Relaxed structures: I-43m Li3NbO4(100) on Pm-3m BaSnO3(100)

1 cell of Li3NbO4(100) on 4 of BaSnO3(100), with [001] along [010]; the film is strained by −1.4% and −1.4% in the plane and +1.5% along its normal. The learned potential PET-MAD placed the film on the substrate, for up to three pairs of terminations. DFT then relaxed up to 6 Å on each side of the interface, with the rest of the substrate held and the rest of the film rigid, and the same atoms of each slab alone.

The interface (20 Ba, 60 Li, 20 Nb, 140 O and 20 Sn atoms), relaxed in r2SCAN+rVV10:
260
Lattice="8.2465 0 0 0 8.2465 0 0 0 53.76" pbc="T T F"
O 2.059 2.06 6.872
O 6.182 2.06 6.872
O 2.059 6.183 6.872
O 6.182 6.183 6.872
Ba 0.001 4.122 6.996
Ba 4.125 4.122 6.996
Ba 0.001 8.245 6.996
Ba 4.125 8.245 6.996
O 0 2.06 8.932
Sn 2.061 2.059 8.911
O 4.123 2.06 8.932
Sn 6.184 2.059 8.911
O 2.062 4.122 8.932
O 6.185 4.122 8.932
O 0 6.183 8.932
Sn 2.061 6.183 8.911
O 4.123 6.183 8.932
Sn 6.184 6.183 8.911
O 2.062 8.245 8.932
O 6.185 8.245 8.932
O 2.061 2.062 10.981
O 6.184 2.062 10.981
Ba 4.121 4.12 11.01
Ba 8.244 4.12 11.01
O 2.061 6.185 10.981
O 6.184 6.185 10.981
Ba 4.121 8.244 11.01
Ba 8.244 8.244 11.01
O 2.062 0 13.045
O 6.185 0 13.045
O 0 2.062 13.045
Sn 2.062 2.062 13.045
O 4.123 2.062 13.045
Sn 6.185 2.062 13.045
O 2.062 4.123 13.045
O 6.185 4.123 13.045
O 0 6.185 13.045
Sn 2.062 6.185 13.045
O 4.123 6.185 13.045
Sn 6.185 6.185 13.045
Ba 0 0 15.106
Ba 4.123 0 15.106
O 2.062 2.062 15.106
O 6.185 2.062 15.106
Ba 0 4.123 15.106
Ba 4.123 4.123 15.106
O 2.062 6.185 15.106
O 6.185 6.185 15.106
O 2.062 0 17.168
O 6.185 0 17.168
O 0 2.062 17.168
Sn 2.062 2.062 17.168
O 4.123 2.062 17.168
Sn 6.185 2.062 17.168
O 2.062 4.123 17.168
O 6.185 4.123 17.168
O 0 6.185 17.168
Sn 2.062 6.185 17.168
O 4.123 6.185 17.168
Sn 6.185 6.185 17.168
Ba 0 0 19.23
Ba 4.123 0 19.23
O 2.062 2.062 19.23
O 6.185 2.062 19.23
Ba 0 4.123 19.23
Ba 4.123 4.123 19.23
O 2.062 6.185 19.23
O 6.185 6.185 19.23
O 2.066 0.001 21.286
O 6.182 0.001 21.321
O 0.001 2.058 21.265
Sn 2.058 2.062 21.28
O 4.124 2.063 21.321
Sn 6.189 2.067 21.285
O 2.061 4.123 21.298
O 6.186 4.124 21.264
Sn 2.061 6.185 21.287
O 4.124 6.185 21.286
Sn 6.185 6.182 21.28
O 8.245 6.189 21.298
O 1.999 2.058 23.334
O 6.254 2.133 23.342
O 6.181 6.122 23.334
O 2.062 6.186 23.341
Ba 0.018 4.142 23.403
Ba 4.109 4.144 23.392
Ba 0.02 8.233 23.392
Ba 4.1 8.225 23.385
Sn 6.157 2.034 25.341
Sn 2.098 2.062 25.346
Sn 6.184 6.223 25.346
O 6.183 0.006 25.357
O 4.128 2.06 25.357
O 2.076 4.126 25.398
O 0.002 6.199 25.398
Sn 2.054 6.179 25.401
O 4.116 6.192 25.397
O 2.065 8.241 25.398
O 0 2.057 25.561
O 6.176 4.125 25.561
Li 2.157 0.002 27.421
O 2.005 2.06 27.447
O 6.239 2.118 27.44
O 6.18 6.13 27.447
Li 4.123 6.291 27.418
Li 4.075 2.051 27.496
Li 2.272 4.088 27.457
Li 8.209 6.392 27.46
Li 6.175 8.199 27.498
O 2.065 6.189 27.61
O 4.126 0.006 27.813
O 8.175 0.111 27.755
Nb 0.082 1.961 27.799
O 8.089 3.97 27.763
O 4.231 4.052 27.755
Nb 6.08 4.207 27.799
Nb 4.263 0.142 29.645
Nb 1.935 6.059 29.582
O 0.019 2.057 29.677
O 6.176 4.145 29.677
O 4.117 1.996 29.837
Li 4.113 3.987 29.772
Li 8.204 4.085 29.825
O 2.074 4.22 29.759
O 0.095 6.199 29.757
O 6.117 8.242 29.836
Li 8.109 8.239 29.77
Li 2.117 2.224 29.878
Li 6.344 6.242 29.878
O 4.036 6.266 29.867
O 2.14 8.161 29.866
Li 6.209 2.086 30.045
Li 8.223 2.103 31.706
Li 6.219 4.102 31.706
O 2.117 6.243 31.723
Li 2.069 4.007 31.841
Li 8.125 6.195 31.838
O 4.019 8.147 31.809
O 2.052 1.982 31.871
Li 4.072 2.218 31.856
O 4.093 4.195 31.879
O 6.101 6.179 31.871
O 0.068 8.219 31.875
Li 6.342 8.198 31.856
Nb 1.921 0.121 32.033
O 6.199 2.075 31.997
O 8.226 4.112 31.993
Nb 4.241 6.048 32.035
Nb 6.045 1.921 33.857
Nb 0.115 4.244 33.86
O 4.102 6.194 33.904
O 2.058 8.221 33.901
O 6.185 0.066 34.028
O 4.186 2.055 34.026
O 1.974 4.109 34.023
O 8.222 6.101 34.029
Li 2.188 2.092 34.051
O 8.159 2.141 34.114
O 6.245 4.027 34.116
Li 3.972 4.074 34.051
Li 6.199 6.32 34.051
Li 8.207 8.097 34.051
Li 2.085 6.203 34.19
Li 4.076 8.209 34.191
Li 4.082 6.213 35.946
Li 2.076 8.205 35.944
O 6.261 2.126 36.022
O 8.145 4.04 36.021
O 8.231 0.068 36.113
O 1.974 2.066 36.108
Li 3.97 2.078 36.084
Li 2.194 4.084 36.084
O 4.185 4.099 36.108
O 6.178 6.101 36.112
Li 8.197 6.315 36.085
Li 6.211 8.098 36.088
O 2.067 6.185 36.234
O 4.093 8.229 36.235
Nb 0.117 1.925 36.28
Nb 6.041 4.244 36.277
Nb 4.238 0.121 38.104
O 8.226 2.07 38.147
O 6.181 4.098 38.145
Nb 1.921 6.045 38.101
O 4.099 1.978 38.273
Li 2.076 2.197 38.295
Li 4.084 3.974 38.295
O 2.062 4.189 38.272
O 0.063 6.179 38.269
Li 6.312 6.216 38.295
O 6.097 8.233 38.267
Li 8.096 8.198 38.295
Li 6.208 2.08 38.434
Li 8.199 4.085 38.435
O 4.036 6.264 38.358
O 2.122 8.15 38.36
Li 8.205 2.09 40.19
Li 6.199 4.082 40.188
Li 4.074 2.192 40.329
Li 2.088 3.974 40.332
O 2.138 6.249 40.266
Li 8.093 6.201 40.327
O 4.022 8.164 40.265
Li 6.317 8.207 40.328
O 2.055 1.978 40.356
O 4.108 4.191 40.357
O 6.097 6.189 40.351
O 0.062 8.223 40.352
Nb 1.918 0.121 40.521
O 6.191 2.061 40.478
O 8.217 4.106 40.479
Nb 4.24 6.048 40.524
Nb 6.045 1.921 42.345
Nb 0.115 4.244 42.347
O 4.102 6.194 42.391
O 2.058 8.221 42.388
O 6.18 0.063 42.506
Li 2.187 2.091 42.535
O 4.184 2.058 42.505
O 1.976 4.106 42.503
Li 3.976 4.074 42.535
O 8.226 6.103 42.507
Li 6.21 6.315 42.536
Li 8.197 8.098 42.536
O 8.152 2.136 42.592
O 6.254 4.031 42.593
Li 2.074 6.198 42.644
Li 4.086 8.214 42.648
Li 4.087 6.197 44.384
Li 2.072 8.213 44.39
O 6.251 2.129 44.511
O 8.156 4.036 44.51
O 8.229 0.056 44.59
O 1.985 2.058 44.587
Li 3.968 2.091 44.558
Li 2.197 4.071 44.557
O 4.177 4.108 44.59
O 6.18 6.109 44.591
Li 8.196 6.317 44.558
Li 6.215 8.089 44.56
O 2.046 6.167 44.678
O 4.118 8.241 44.678
Nb 0.127 1.914 44.764
Nb 6.036 4.251 44.766
Nb 4.187 0.061 46.533
Nb 1.978 6.099 46.532
O 8.23 2.056 46.611
O 6.179 4.106 46.613
O 4.079 1.922 46.831
Li 6.173 2.044 46.789
Li 2.099 2.174 46.794
Li 4.066 3.988 46.8
Li 8.241 4.113 46.793
O 2.085 4.237 46.827
O 0.117 6.208 46.828
Li 6.305 6.224 46.797
O 6.049 8.2 46.825
Li 8.121 8.189 46.792
O 3.986 6.3 46.894
O 2.171 8.113 46.878

The strained slab of I-43m Li3NbO4(100) alone (60 Li, 20 Nb and 80 O atoms), relaxed in r2SCAN+rVV10:
160
Lattice="8.2465 0 0 0 8.2465 0 0 0 33.6" pbc="T T F"
O 6.3 2.182 7.078
O 8.104 3.987 7.071
Li 2.042 0 7.178
O 8.198 0.121 7.157
O 1.922 2.091 7.157
Li 3.99 2.099 7.178
Li 2.176 4.07 7.176
O 4.238 4.08 7.157
O 6.208 6.05 7.157
Li 4.118 6.172 7.178
Li 8.188 6.299 7.176
Li 6.219 8.116 7.178
Nb 0.06 1.983 7.449
Nb 6.1 4.188 7.45
O 2.056 6.183 7.366
O 4.103 8.232 7.367
Nb 4.245 0.127 9.213
Nb 1.915 6.043 9.212
O 8.235 2.055 9.303
O 6.172 4.117 9.303
O 4.106 1.987 9.392
Li 2.087 2.198 9.419
Li 4.072 3.974 9.419
O 2.053 4.184 9.393
O 0.055 6.181 9.391
Li 6.314 6.216 9.418
O 6.104 8.235 9.391
Li 8.092 8.2 9.416
O 4.035 6.253 9.47
O 2.124 8.163 9.469
Li 6.194 2.075 9.595
Li 8.212 4.095 9.6
Li 8.214 2.077 11.342
Li 6.19 4.095 11.341
Li 4.073 2.193 11.449
Li 8.092 6.214 11.449
O 2.129 6.258 11.39
O 4.03 8.161 11.39
Li 6.314 8.202 11.448
O 2.058 1.978 11.478
Li 2.085 3.978 11.452
O 4.101 4.194 11.48
O 6.094 6.188 11.478
O 0.064 8.23 11.477
Nb 1.923 0.118 11.642
O 6.188 2.068 11.601
O 8.215 4.104 11.603
Nb 4.234 6.054 11.644
Nb 6.044 1.924 13.465
Nb 0.114 4.247 13.468
O 4.101 6.196 13.512
O 2.057 8.224 13.509
O 6.184 0.069 13.636
O 4.185 2.058 13.634
O 1.973 4.112 13.631
O 8.221 6.104 13.637
Li 2.187 2.095 13.66
O 8.158 2.144 13.722
O 6.244 4.029 13.725
Li 3.971 4.077 13.659
Li 6.198 6.323 13.659
Li 8.206 8.1 13.659
Li 2.084 6.206 13.798
Li 4.075 8.212 13.799
O 6.26 2.129 15.63
O 8.144 4.043 15.629
Li 4.081 6.216 15.554
Li 2.075 8.208 15.552
O 8.23 0.07 15.721
O 1.973 2.069 15.716
Li 3.969 2.081 15.692
Li 2.193 4.087 15.692
O 4.184 4.102 15.716
O 6.177 6.104 15.72
Li 8.196 6.318 15.693
Li 6.21 8.1 15.696
O 2.066 6.188 15.842
O 4.092 8.232 15.843
Nb 0.116 1.928 15.888
Nb 6.04 4.247 15.885
Nb 4.237 0.124 17.712
Nb 1.92 6.047 17.709
O 8.225 2.073 17.756
O 6.18 4.101 17.753
O 4.098 1.981 17.881
Li 2.075 2.2 17.903
Li 4.083 3.977 17.903
O 2.061 4.192 17.88
O 0.062 6.181 17.878
Li 6.311 6.218 17.904
O 6.096 8.236 17.875
Li 8.095 8.2 17.903
Li 6.207 2.083 18.042
Li 8.198 4.088 18.043
O 4.035 6.267 17.966
O 2.121 8.153 17.968
Li 8.204 2.093 19.798
Li 6.198 4.085 19.796
Li 4.073 2.195 19.937
Li 2.087 3.977 19.94
Li 8.092 6.204 19.936
O 2.137 6.252 19.874
O 4.021 8.166 19.873
Li 6.316 8.21 19.936
O 2.054 1.981 19.964
O 4.107 4.194 19.965
O 6.096 6.192 19.959
O 0.061 8.225 19.96
Nb 1.917 0.124 20.129
O 6.189 2.064 20.086
O 8.216 4.109 20.087
Nb 4.239 6.051 20.132
Nb 6.044 1.924 21.953
Nb 0.114 4.247 21.956
O 4.101 6.196 22
O 2.057 8.224 21.997
O 6.179 0.066 22.114
Li 2.186 2.094 22.143
O 4.183 2.061 22.113
O 1.974 4.109 22.111
Li 3.975 4.077 22.143
O 8.225 6.106 22.116
Li 6.208 6.318 22.144
Li 8.196 8.101 22.144
O 8.151 2.139 22.2
O 6.253 4.034 22.201
Li 2.073 6.2 22.252
Li 4.085 8.217 22.257
Li 4.086 6.2 23.992
Li 2.071 8.216 23.998
O 6.25 2.132 24.119
O 8.155 4.039 24.118
O 8.228 0.058 24.198
O 1.984 2.06 24.195
Li 3.967 2.094 24.166
Li 2.196 4.074 24.165
O 4.176 4.111 24.198
O 6.179 6.112 24.199
Li 8.195 6.32 24.166
Li 6.214 8.092 24.168
O 2.045 6.17 24.286
O 4.117 8.244 24.286
Nb 0.126 1.917 24.372
Nb 6.035 4.254 24.374
Nb 4.186 0.064 26.141
Nb 1.977 6.101 26.14
O 8.229 2.059 26.219
O 6.178 4.109 26.221
O 4.078 1.925 26.439
Li 6.171 2.047 26.397
Li 2.098 2.177 26.402
Li 4.065 3.991 26.409
Li 8.24 4.116 26.401
O 2.084 4.24 26.435
O 0.116 6.211 26.436
Li 6.304 6.226 26.405
O 6.048 8.203 26.433
Li 8.12 8.192 26.4
O 3.985 6.303 26.503
O 2.17 8.116 26.486

The interface (20 Ba, 60 Li, 20 Nb, 140 O and 20 Sn atoms), relaxed in r2SCAN+rVV10:
260
Lattice="8.2465 0 0 0 8.2465 0 0 0 53.76" pbc="T T F"
O 4.122 2.059 6.744
O 8.245 2.059 6.744
O 2.064 4.122 6.744
O 6.187 4.122 6.744
O 4.122 6.182 6.744
O 8.245 6.182 6.744
O 2.064 8.245 6.744
O 6.187 8.245 6.744
Sn 2.06 2.06 6.762
Sn 6.183 2.06 6.762
Sn 2.06 6.184 6.762
Sn 6.183 6.184 6.762
Ba 4.122 4.12 8.735
Ba 8.245 4.12 8.735
Ba 4.122 8.243 8.735
Ba 8.245 8.243 8.735
O 2.062 2.061 8.788
O 6.185 2.061 8.788
O 2.062 6.184 8.788
O 6.185 6.184 8.788
O 0.001 2.061 10.845
O 4.124 2.061 10.845
O 2.064 4.122 10.845
O 6.187 4.122 10.845
O 0.001 6.184 10.845
O 4.124 6.184 10.845
O 2.064 8.245 10.845
O 6.187 8.245 10.845
Sn 2.062 2.06 10.85
Sn 6.186 2.06 10.85
Sn 2.062 6.183 10.85
Sn 6.186 6.183 10.85
Ba 0 0 12.905
Ba 4.123 0 12.905
O 2.062 2.062 12.905
O 6.185 2.062 12.905
Ba 0 4.123 12.905
Ba 4.123 4.123 12.905
O 2.062 6.185 12.905
O 6.185 6.185 12.905
O 2.062 0 14.967
O 6.185 0 14.967
O 0 2.062 14.967
Sn 2.062 2.062 14.967
O 4.123 2.062 14.967
Sn 6.185 2.062 14.967
O 2.062 4.123 14.967
O 6.185 4.123 14.967
O 0 6.185 14.967
Sn 2.062 6.185 14.967
O 4.123 6.185 14.967
Sn 6.185 6.185 14.967
Ba 0 0 17.028
Ba 4.123 0 17.028
O 2.062 2.062 17.028
O 6.185 2.062 17.028
Ba 0 4.123 17.028
Ba 4.123 4.123 17.028
O 2.062 6.185 17.028
O 6.185 6.185 17.028
O 2.062 0 19.09
O 6.185 0 19.09
O 0 2.062 19.09
Sn 2.062 2.062 19.09
O 4.123 2.062 19.09
Sn 6.185 2.062 19.09
O 2.062 4.123 19.09
O 6.185 4.123 19.09
O 0 6.185 19.09
Sn 2.062 6.185 19.09
O 4.123 6.185 19.09
Sn 6.185 6.185 19.09
Ba 0 0 21.12
Ba 4.124 0.001 21.141
Ba 4.124 4.122 21.131
Ba 8.245 4.123 21.141
O 2.054 6.195 21.136
O 2.07 2.054 21.153
O 6.177 2.071 21.15
O 6.192 6.177 21.153
O 2.066 4.123 23.148
O 2.067 0.002 23.182
O 6.184 0.021 23.21
Sn 2.069 2.072 23.219
Sn 6.181 2.067 23.234
O 8.227 2.063 23.21
Sn 2.07 6.177 23.199
O 4.124 6.182 23.151
Sn 6.175 6.178 23.22
O 8.245 6.181 23.179
O 4.146 2.062 23.251
O 6.186 4.102 23.252
Ba 0.009 8.236 25.024
O 2.051 2.108 25.223
Ba 0.03 4.151 25.219
Ba 4.09 4.153 25.188
O 2.098 6.149 25.229
O 6.145 6.2 25.225
Ba 4.096 8.214 25.222
O 6.211 2.038 25.404
Li 1.986 2.061 27.124
Li 6.196 6.258 27.129
Li 2.073 6.179 27.179
O 6.425 0.029 27.521
O 8.226 1.829 27.515
O 4.253 1.998 27.516
Nb 6.163 2.092 27.53
O 6.269 4.001 27.516
O 1.938 0.004 27.619
O 0.004 6.318 27.624
O 2.081 4.111 27.848
O 4.144 6.161 27.847
Li 4.233 4.027 28.045
Li 3.72 0.279 28.117
Li 7.998 4.527 28.112
Nb 0.115 8.142 28.115
O 6.215 2.041 29.518
Nb 1.949 3.966 29.697
Nb 4.288 6.307 29.694
Li 4.237 1.978 29.915
Li 6.284 4.021 29.91
O 0.076 4.14 29.921
O 4.08 4.174 29.943
O 4.115 8.181 29.918
O 2.084 2.137 29.967
O 2.181 6.074 30.047
O 6.117 6.172 29.964
O 0.038 8.221 29.95
Li 6.176 0.111 30.08
Li 2.12 0.185 30.104
Li 8.143 2.079 30.087
Li 8.071 6.135 30.099
Li 8.241 0.019 31.929
Li 6.219 2.035 31.905
O 2.182 4.175 31.914
O 4.08 6.076 31.912
Li 4.117 0.135 31.979
Li 2.124 1.95 31.983
O 4.16 2.131 31.987
O 6.126 4.098 31.985
Li 8.119 4.139 31.98
Li 6.31 6.132 31.978
O 0.1 6.152 32.041
O 2.106 8.156 32.043
O 6.214 0.018 32.133
O 8.233 2.046 32.135
Nb 4.263 3.995 32.18
Nb 1.967 6.289 32.17
Nb 0.155 2.174 34
O 4.143 4.123 34.044
O 2.098 6.151 34.041
Nb 6.085 8.098 33.998
Li 2.229 0.022 34.192
O 2.014 2.039 34.163
Li 4.013 2.004 34.192
O 0.016 4.031 34.169
Li 6.24 4.25 34.191
Li 0.001 6.027 34.192
O 6.225 6.242 34.168
O 4.227 8.232 34.166
O 8.2 0.071 34.254
O 6.286 1.956 34.257
Li 2.125 4.133 34.33
Li 4.116 6.139 34.332
Li 4.122 4.143 36.086
Li 2.116 6.135 36.084
Li 4.01 0.008 36.224
O 6.301 0.056 36.163
Li 2.234 2.014 36.224
O 4.225 2.029 36.249
O 8.185 1.97 36.161
Li 8.237 4.245 36.225
Li 6.251 6.027 36.228
O 2.014 8.242 36.248
O 6.218 4.031 36.252
O 0.025 6.244 36.254
Nb 6.082 2.174 36.417
O 2.108 4.115 36.375
O 4.134 6.159 36.376
Nb 0.157 8.101 36.421
Nb 1.962 3.974 38.242
Nb 4.278 6.298 38.244
O 0.019 0 38.288
O 6.221 2.028 38.285
Li 2.116 0.127 38.435
Li 4.124 1.904 38.436
O 2.102 2.119 38.412
O 0.103 4.108 38.41
Li 6.352 4.145 38.436
Li 8.136 6.128 38.436
O 6.137 6.162 38.407
O 4.139 8.154 38.413
O 4.077 4.194 38.498
O 2.162 6.08 38.501
Li 6.248 0.009 38.574
Li 8.24 2.015 38.575
Li 8.245 0.02 40.33
Li 6.24 2.012 40.328
O 2.178 4.179 40.407
O 4.062 6.093 40.405
Li 4.114 0.122 40.469
Li 2.128 1.904 40.472
O 4.148 2.121 40.497
O 6.137 4.119 40.492
Li 8.134 4.131 40.468
Li 6.358 6.137 40.468
O 0.102 6.152 40.493
O 2.095 8.154 40.496
O 0.01 2.035 40.62
O 6.231 8.238 40.618
Nb 4.28 3.978 40.664
Nb 1.958 6.297 40.661
Nb 0.155 2.174 42.488
O 4.143 4.123 42.532
O 2.098 6.151 42.529
Nb 6.085 8.098 42.486
O 2.016 2.036 42.644
O 0.019 4.033 42.648
O 6.221 6.24 42.646
O 4.225 8.235 42.645
Li 2.228 0.021 42.676
O 8.192 0.066 42.733
Li 4.016 2.004 42.675
O 6.294 1.961 42.733
Li 6.25 4.245 42.676
Li 8.238 6.028 42.676
Li 2.114 4.127 42.785
Li 4.126 6.144 42.789
Li 4.128 4.127 44.524
Li 2.112 6.143 44.53
Li 4.008 0.021 44.699
O 6.292 0.059 44.652
Li 2.237 2.001 44.698
O 4.217 2.037 44.73
O 8.197 1.966 44.651
O 6.221 4.039 44.732
Li 8.236 4.247 44.698
Li 6.256 6.019 44.7
O 0.023 6.232 44.73
O 2.025 8.234 44.727
O 2.086 4.096 44.818
O 4.158 6.171 44.819
Nb 6.076 2.181 44.907
Nb 0.167 8.09 44.904
Nb 2.018 4.029 46.672
Nb 4.227 6.237 46.673
O 6.22 2.036 46.754
O 0.024 8.232 46.751
Li 2.14 0.103 46.934
Li 4.106 1.918 46.941
Li 0.034 2.043 46.934
Li 6.345 4.154 46.937
Li 8.162 6.119 46.932
Li 6.213 8.221 46.929
O 2.125 2.167 46.967
O 0.157 4.138 46.969
O 4.026 4.23 47.035
O 2.211 6.043 47.019
O 6.089 6.13 46.966
O 4.119 8.098 46.971
